Relaxed surfaces of YCaMnZrO6 (Cc)

Miller indices refer to the conventional cell with roughly a = 11.2 Å, b = 11.1 Å, c = 7.9 Å, beta = 89.3°. A slab's termination, or an adsorbate's site, needn't be the most stable one. Unless it was free, the lattice is the bulk crystal's, which may come from another functional.

A (110) slab (8 Ca, 8 Mn, 48 O, 8 Y and 8 Zr atoms, net moment 32 μB), relaxed in r2SCAN with the first 34 atoms held:
80
Lattice="7.8504 0 0 0.0956 7.9192 0 0 0 29.5801" pbc="T T F"
Ca 2.389 6.554 11.91
Y 6.385 2.417 12.022
Ca 6.314 6.509 11.957
Y 2.183 2.44 12.052
O 6.132 4.461 13.035
O 4.364 2.291 13.13
O 0.499 6.284 13.28
O 2.204 0.586 13.451
Mn 4.183 0.434 13.611
Mn 0.258 0.359 13.688
Mn 0.225 4.407 13.709
Zr 4.19 4.363 13.68
O 6.129 0.205 13.846
O 7.809 2.399 13.865
O 2.138 3.985 13.88
O 4.07 6.399 14.017
O 3.884 0.69 15.642
O 4.366 3.75 15.592
O 7.207 4.815 15.6
O 0.535 7.87 15.563
Ca 2.344 2.489 15.665
Ca 6.27 2.492 15.663
Y 2.556 6.768 15.732
Y 6.204 6.798 15.754
O 0.441 2.467 16.925
O 2.106 4.882 16.854
O 4.482 6.3 17.002
O 6.063 0.766 17.227
Zr 0.197 4.522 17.478
Zr 0.265 0.581 17.612
Zr 4.122 4.382 17.624
Mn 4.151 0.612 17.655
O 2.303 7.86 17.736
O 7.53 6.482 17.872
O 3.732 0.269 7.669
O 4.154 3.478 7.693
O 7.021 4.506 7.679
O 0.437 7.434 7.655
Ca 2.438 2.152 7.846
Ca 6.033 2.398 7.82
Y 6.209 6.446 7.981
Y 2.43 6.505 7.965
O 0.358 2.171 8.8
O 1.989 4.575 8.929
O 4.407 6.013 9.138
O 5.976 0.509 9.233
Zr 0.095 4.191 9.515
Zr 0.15 0.334 9.62
Mn 4.073 0.279 9.731
Zr 4.025 4.067 9.666
O 2.17 7.534 9.845
O 7.375 6.159 9.928
O 5.929 3.395 10.039
O 3.161 2.176 10.052
O 0.445 3.623 11.436
O 3.49 4.525 11.64
O 4.444 7.886 11.578
O 0.033 0.689 11.67
O 3.32 2.499 18.009
O 6.034 3.783 18.055
O 4.402 0.265 19.429
O 0.303 1.144 19.521
O 0.626 4.136 19.458
O 3.796 4.951 19.597
Ca 2.438 6.871 19.896
Ca 6.332 6.758 19.964
Y 2.213 2.669 20.099
Y 6.481 2.677 20.094
O 4.356 2.639 21.151
O 6.328 4.682 21.231
O 0.477 6.652 21.213
O 2.338 0.794 21.34
Mn 4.318 0.708 21.437
O 6.262 0.737 21.397
Mn 0.407 4.707 21.506
Zr 4.237 4.774 21.526
Mn 0.36 0.68 21.582
O 0.316 2.679 21.634
O 4.34 6.751 21.695
O 2.256 4.523 21.765

A (100) slab (8 Ca, 8 Mn, 48 O, 8 Y and 8 Zr atoms, net moment 32 μB), relaxed in r2SCAN with the first 32 atoms held:
80
Lattice="7.8504 0 0 0 10.9793 0 0 0 26.1665" pbc="T T F"
O 2.207 2.229 11.325
O 6.132 8.751 11.325
O 6.063 3.168 11.567
O 2.138 7.812 11.567
Zr 0.265 2.762 11.701
Ca 2.344 5.488 11.727
Ca 6.27 5.492 11.727
Zr 4.19 8.218 11.701
Mn 4.151 2.752 11.753
Mn 0.225 8.227 11.753
Ca 2.389 0.032 12.053
Ca 6.314 10.947 12.053
O 0.441 4.565 12.585
O 4.366 6.415 12.585
O 4.424 1.142 12.809
O 0.499 9.837 12.809
O 0.144 1.593 13.402
O 3.281 3.832 13.358
O 7.207 7.147 13.358
O 4.07 9.386 13.402
O 6.032 4.689 14.275
O 2.106 6.29 14.275
Zr 4.122 5.389 14.449
Zr 0.197 5.591 14.449
Mn 4.279 0.054 14.529
O 2.299 0.275 14.527
O 6.224 10.705 14.527
Mn 0.354 10.925 14.529
Y 2.279 2.568 14.894
Y 6.481 2.574 14.857
Y 2.556 8.406 14.857
Y 6.204 8.411 14.894
O 7.092 1.723 7.824
O 3.167 9.256 7.824
O 4.177 3.925 8.041
O 0.251 7.055 8.041
O 2.047 0.817 8.548
O 5.973 10.163 8.548
Zr 0.045 0.247 8.777
Zr 3.97 10.732 8.777
Mn 0.289 5.521 9.015
Mn 4.214 5.458 9.015
Y 2.537 2.918 9.137
Y 6.013 3.026 9.095
O 6.166 5.361 9.13
O 2.241 5.618 9.13
Y 2.087 7.953 9.095
Y 6.462 8.061 9.137
O 4.39 1.66 9.747
O 0.465 9.319 9.747
O 0.415 3.748 9.791
O 4.34 7.231 9.791
O 7.543 1.085 10.541
O 3.618 9.894 10.541
O 3.903 4.231 10.653
O 7.828 6.748 10.653
O 0.531 3.802 15.426
O 4.456 7.177 15.426
O 4.457 1.73 15.633
O 0.532 9.25 15.633
O 3.638 4.298 16.147
O 7.563 6.681 16.147
O 7.821 1.318 16.298
O 3.896 9.662 16.298
O 6.206 3.209 17.265
O 2.28 7.77 17.265
Ca 2.318 0.069 17.418
O 2.186 2.413 17.359
Zr 4.267 2.586 17.419
Mn 0.312 2.947 17.378
Mn 4.237 8.032 17.378
Zr 0.342 8.394 17.419
O 6.111 8.567 17.359
Ca 6.243 10.91 17.418
Ca 2.397 5.515 17.597
Ca 6.322 5.464 17.597
O 4.397 0.903 18.328
O 0.492 4.55 18.263
O 4.417 6.429 18.263
O 0.472 10.077 18.328

A (310) slab (12 Ca, 12 Mn, 72 O, 12 Y and 12 Zr atoms, net moment 48 μB), relaxed in r2SCAN with the first 51 atoms held:
120
Lattice="7.8504 0 0 0.0956 17.43 0 0 0 28.2817" pbc="T T F"
Y 2.556 1.454 12.25
O 0.054 5.464 12.198
Y 6.204 1.471 12.283
Ca 2.485 10.054 12.343
O 3.377 14.072 12.331
O 6.228 7.679 12.395
Ca 6.41 9.993 12.364
O 2.202 16.694 12.393
O 0.535 2.512 12.6
O 4.519 11.35 12.693
Zr 0.293 16.09 12.786
O 2.233 6.871 12.931
Zr 4.286 7.299 12.925
O 6.127 15.182 12.917
Zr 4.218 15.899 12.852
O 3.979 3.135 13.006
Mn 0.321 7.325 12.971
O 0.24 11.971 13.106
O 4.482 0.46 13.169
O 0.594 9.192 13.441
Ca 2.44 4.728 13.843
Ca 6.365 4.732 13.842
O 7.53 0.228 14.027
O 4.165 8.96 14.149
Y 2.374 13.38 14.196
Y 6.577 13.373 14.159
O 4.462 5.885 14.35
O 0.652 14.723 14.267
O 2.303 1.517 14.531
O 6.159 2.483 14.452
O 2.395 11.093 14.601
Zr 0.36 2.144 14.712
Mn 0.449 10.783 14.71
Mn 4.374 10.885 14.675
Mn 4.246 2.152 14.764
O 7.302 6.83 14.841
O 6.32 10.574 14.781
O 3.7 15.437 14.797
O 0.536 4.136 14.956
O 4.556 12.758 15.089
Y 2.651 8.51 15.845
O 0.15 12.52 15.794
O 3.377 3.698 15.926
Y 6.3 8.527 15.878
Ca 2.58 17.11 15.938
O 2.202 6.321 15.989
O 6.324 14.735 15.99
Ca 6.505 17.049 15.959
O 0.63 9.568 16.195
O 4.519 0.976 16.288
Zr 0.293 5.716 16.381
O 7.41 10.335 7.713
O 4.434 10.577 8.525
Y 2.468 11.647 8.747
Y 6.238 11.746 8.721
O 3.214 6.929 8.852
O 0.517 12.816 9.031
O 2.046 9.547 9.068
O 6.04 8.022 9.196
Zr 7.899 9.079 9.167
Zr 4.027 8.622 9.254
O 3.913 13.246 9.426
O 0.277 4.911 9.724
Ca 2.622 15.009 10.332
O 7.343 10.57 10.41
Ca 6.287 15.317 10.432
Y 2.127 6.111 10.508
Y 6.521 6.253 10.523
O 0.521 7.626 10.589
O 4.232 2 10.793
O 4.375 16.105 10.804
O 6.1 12.865 10.881
O 2.306 11.83 10.963
Zr 0.325 12.579 11.049
Mn 4.29 3.704 11.249
Mn 0.345 3.826 11.175
O 2.31 3.929 11.181
O 3.839 8.595 11.245
Mn 4.215 12.542 11.209
O 0.557 14.537 11.305
O 7.277 17.187 11.293
O 6.232 3.637 11.372
O 4.415 5.701 11.437
Zr 4.246 5.465 16.39
Mn 0.422 14.465 16.388
O 2.264 13.95 16.515
O 0.378 1.761 16.688
O 6.148 4.806 16.704
O 4.021 10.132 16.724
Zr 4.356 14.425 16.657
O 4.564 7.486 16.762
O 0.6 16.273 17.031
Ca 6.281 11.734 17.34
Ca 2.534 11.877 17.394
O 7.645 7.338 17.573
O 4.358 16.134 17.64
Y 2.214 2.784 17.702
Y 6.639 2.808 17.936
O 0.774 4.47 17.947
O 4.522 12.929 17.917
O 2.429 0.61 18.14
O 6.207 9.501 18.106
Mn 4.39 0.434 18.178
Zr 0.431 9.37 18.221
Mn 0.475 0.349 18.339
O 6.343 0.551 18.25
O 2.362 8.669 18.28
Mn 4.335 8.947 18.319
O 3.97 5.123 18.505
O 0.594 11.24 18.491
O 4.359 2.346 18.794
Ca 6.304 6.443 19.186
O 0.479 2.279 19.29
Ca 2.418 6.599 19.393
O 4.504 7.738 19.659
O 6.32 4.143 19.915
Zr 4.29 3.868 19.971
Mn 0.5 4.177 20.052
O 0.433 5.982 20.293
O 2.402 4.072 20.462
